Relaxed crystal structures

CaTi2SnO6 (Pmm2), relaxed in HSE06:
{"group": "Pmm2", "cell": {"a": 3.668, "b": 7.556, "c": 4.802}, "sites": [["Ca", "1a", 0, 0, 0], ["Sn", "1b", 0, 0.5, 0.9333], ["Ti", "2h", 0.5, 0.2362, 0.5465], ["O", "1c", 0.5, 0, 0.6805], ["O", "1d", 0.5, 0.5, 0.6632], ["O", "2g", 0, 0.2531, 0.6778], ["O", "2h", 0.5, 0.1997, 0.195]]}

YTiNbO6 (P21/c), relaxed in HSE06:
{"group": "P2_1/c", "cell": {"a": 5.165, "b": 14.591, "c": 5.572, "beta": 90.59}, "sites": [["Y", "4e", 0.2441, 0.0002, 0.236], ["Ti", "4e", 0.1864, 0.6641, 0.1882], ["Nb", "4e", 0.3211, 0.1695, 0.6815], ["O", "4e", 0.0339, 0.0932, 0.5569], ["O", "4e", 0.0856, 0.5867, 0.4092], ["O", "4e", 0.1429, 0.2402, 0.3598], ["O", "4e", 0.3602, 0.7578, 0.3643], ["O", "4e", 0.4154, 0.0854, 0.9056], ["O", "4e", 0.4664, 0.593, 0.0676]]}

Y4Ti3SnO14 (R-3m), relaxed in HSE06:
{"group": "R-3m", "cell": {"a": 7.175, "c": 17.566}, "sites": [["Y", "3a", 0, 0, 0], ["Y", "9d", 0.5, 0, 0.5], ["Ti", "9e", 0.5, 0, 0], ["Sn", "3b", 0, 0, 0.5], ["O", "6c", 0, 0, 0.124], ["O", "18h", 0.1351, 0.8649, 0.6897], ["O", "18h", 0.1437, 0.8563, 0.4437]]}
